Relaxed structures: P63mc CdSe(10-10) on Fdd2 Ag2O3(110)

2 cells of CdSe(10-10) on 2 of Ag2O3(110), with [0001] along [001]; the film is strained by +2.7% and −4.0% in the plane and +0.9% along its normal. The learned potential PET-MAD placed the film on the substrate, for up to three pairs of terminations. DFT then relaxed up to 6 Å on each side of the interface, with the rest of the substrate held and the rest of the film rigid, and the same atoms of each slab alone.

The strained slab of P63mc CdSe(10-10) alone (24 Cd and 24 Se atoms), relaxed in r2SCAN+rVV10:
48
Lattice="7.2418 0 0 0 8.3094 0 0 0 34.56" pbc="T T F"
Se 3.494 1.296 6.977
Se 3.492 5.448 6.977
Cd 1.132 1.29 7.854
Cd 1.131 5.446 7.855
Cd 4.224 3.373 8.382
Cd 4.22 7.528 8.382
Se 6.954 3.368 8.529
Se 6.951 7.524 8.529
Se 3.291 3.366 10.906
Se 3.29 7.52 10.907
Cd 0.638 3.369 11.023
Cd 0.636 7.524 11.021
Cd 4.207 1.286 12.25
Cd 4.207 5.441 12.25
Se 6.868 1.292 12.277
Se 6.868 5.447 12.277
Cd 0.585 1.292 14.746
Se 3.247 1.287 14.718
Cd 0.585 5.447 14.746
Se 3.247 5.442 14.718
Cd 4.207 3.364 16.032
Cd 4.207 7.518 16.032
Se 6.868 3.369 16.059
Se 6.868 7.524 16.059
Cd 0.585 3.369 18.528
Se 3.247 3.365 18.5
Cd 0.585 7.524 18.528
Se 3.247 7.519 18.5
Cd 4.207 1.286 19.814
Se 6.868 1.292 19.842
Cd 4.207 5.441 19.814
Se 6.868 5.447 19.842
Cd 0.585 1.292 22.31
Se 3.247 1.287 22.282
Cd 0.585 5.447 22.31
Se 3.247 5.442 22.282
Cd 4.251 3.363 23.542
Cd 4.251 7.518 23.542
Se 6.91 3.37 23.653
Se 6.91 7.524 23.653
Se 3.333 3.365 26.037
Se 3.333 7.519 26.037
Cd 0.598 3.366 26.174
Cd 0.598 7.521 26.174
Cd 4.754 1.286 26.707
Cd 4.754 5.441 26.707
Se 7.115 1.289 27.583
Se 7.115 5.443 27.583
